Relaxed surfaces of RhTe2 (Pa-3)

Miller indices refer to the conventional cell with roughly a = 6.5 Å. A slab's termination, or an adsorbate's site, needn't be the most stable one. Unless it was free, the lattice is the bulk crystal's, which may come from another functional.

A (100) slab with C added as an adsorbate (CRh8Te16), relaxed in RPBE with the first 16 atoms held:
25
Lattice="6.5777 0 0 0 6.5777 0 0 0 25.9276" pbc="T T F"
Te 2.339 1.002 5.911
Te 0.95 4.291 5.911
Rh 0.067 0.033 6.948
Rh 3.221 3.322 6.948
Te 5.757 2.509 7.467
Te 4.11 5.798 7.467
Te 2.432 2.36 9.252
Te 0.857 5.649 9.252
Rh 0.008 3.203 10.082
Rh 3.281 6.492 10.082
Te 5.741 0.759 10.906
Te 4.126 4.048 10.906
Te 2.452 0.759 12.522
Te 0.837 4.048 12.522
Rh 3.297 3.203 13.346
Rh 6.57 6.492 13.346
Te 5.728 2.349 14.134
Te 4.124 5.631 14.278
Te 2.544 2.525 15.867
Te 0.712 5.806 15.904
Rh 6.279 3.364 16.409
Rh 3.188 0.031 16.515
C 4.343 3.217 17.038
Te 5.148 1.31 17.756
Te 3.961 4.818 18.34

A (100) slab with C added as an adsorbate (CRh8Te16), relaxed in RPBE with the first 16 atoms held:
25
Lattice="6.5777 0 0 0 6.5777 0 0 0 25.9276" pbc="T T F"
Te 2.339 1.002 5.911
Te 0.95 4.291 5.911
Rh 0.067 0.033 6.948
Rh 3.221 3.322 6.948
Te 5.757 2.509 7.467
Te 4.11 5.798 7.467
Te 2.432 2.36 9.252
Te 0.857 5.649 9.252
Rh 0.008 3.203 10.082
Rh 3.281 6.492 10.082
Te 5.741 0.759 10.906
Te 4.126 4.048 10.906
Te 2.452 0.759 12.522
Te 0.837 4.048 12.522
Rh 3.297 3.203 13.346
Rh 6.57 6.492 13.346
Te 4.148 5.628 14.152
Te 5.747 2.353 14.281
Te 0.897 5.708 15.786
Te 2.591 2.472 15.903
Rh 3.358 6.503 16.433
Rh 0.088 3.329 16.533
C 4.729 0.14 17.708
Te 4.625 4.557 17.902
Te 6.516 1.154 17.98

A (100) slab with C added as an adsorbate (CRh8Te16), relaxed in RPBE with the first 16 atoms held:
25
Lattice="6.5777 0 0 0 6.5777 0 0 0 25.9276" pbc="T T F"
Te 2.339 1.002 5.911
Te 0.95 4.291 5.911
Rh 0.067 0.033 6.948
Rh 3.221 3.322 6.948
Te 5.757 2.509 7.467
Te 4.11 5.798 7.467
Te 2.432 2.36 9.252
Te 0.857 5.649 9.252
Rh 0.008 3.203 10.082
Rh 3.281 6.492 10.082
Te 5.741 0.759 10.906
Te 4.126 4.048 10.906
Te 2.452 0.759 12.522
Te 0.837 4.048 12.522
Rh 3.297 3.203 13.346
Rh 6.57 6.492 13.346
Te 5.718 2.344 14.181
Te 4.149 5.64 14.184
Te 2.557 2.465 15.923
Te 0.831 5.87 15.955
Rh 3.354 0.009 16.509
Rh 0.013 3.323 17.008
Te 5.587 0.823 17.682
Te 3.991 4.306 17.701
C 0.783 3.685 18.455

A (100) slab with CH3 added as an adsorbate (CH3Rh8Te16), relaxed in RPBE with the first 16 atoms held:
28
Lattice="6.5777 0 0 0 6.5777 0 0 0 25.9276" pbc="T T F"
Te 2.339 1.002 5.911
Te 0.95 4.291 5.911
Rh 0.067 0.033 6.948
Rh 3.221 3.322 6.948
Te 5.757 2.509 7.467
Te 4.11 5.798 7.467
Te 2.432 2.36 9.252
Te 0.857 5.649 9.252
Rh 0.008 3.203 10.082
Rh 3.281 6.492 10.082
Te 5.741 0.759 10.906
Te 4.126 4.048 10.906
Te 2.452 0.759 12.522
Te 0.837 4.048 12.522
Rh 3.297 3.203 13.346
Rh 6.57 6.492 13.346
Te 5.731 2.379 14.19
Te 4.148 5.636 14.158
Te 2.485 2.456 15.919
Te 0.82 5.769 15.928
Rh 3.359 6.566 16.475
Rh 6.551 3.274 16.641
Te 5.627 0.9 17.544
Te 4.169 4.229 17.486
C 0.631 3.602 18.675
H 1.015 4.623 18.793
H 1.426 2.882 18.905
H 6.383 3.451 19.383

A (100) slab with CH3 added as an adsorbate (CH3Rh8Te16), relaxed in RPBE with the first 16 atoms held:
28
Lattice="6.5777 0 0 0 6.5777 0 0 0 25.9276" pbc="T T F"
Te 2.339 1.002 5.911
Te 0.95 4.291 5.911
Rh 0.067 0.033 6.948
Rh 3.221 3.322 6.948
Te 5.757 2.509 7.467
Te 4.11 5.798 7.467
Te 2.432 2.36 9.252
Te 0.857 5.649 9.252
Rh 0.008 3.203 10.082
Rh 3.281 6.492 10.082
Te 5.741 0.759 10.906
Te 4.126 4.048 10.906
Te 2.452 0.759 12.522
Te 0.837 4.048 12.522
Rh 3.297 3.203 13.346
Rh 6.57 6.492 13.346
Te 5.721 2.358 14.217
Te 4.15 5.656 14.177
Te 0.877 5.805 15.863
Te 2.459 2.54 15.953
Rh 3.372 0.075 16.435
Rh 6.526 3.367 16.49
Te 4.291 4.413 17.435
Te 5.514 1.114 17.838
H 3.362 2.091 19.406
C 4.349 1.689 19.65
H 4.253 0.757 20.218
H 4.942 2.422 20.207
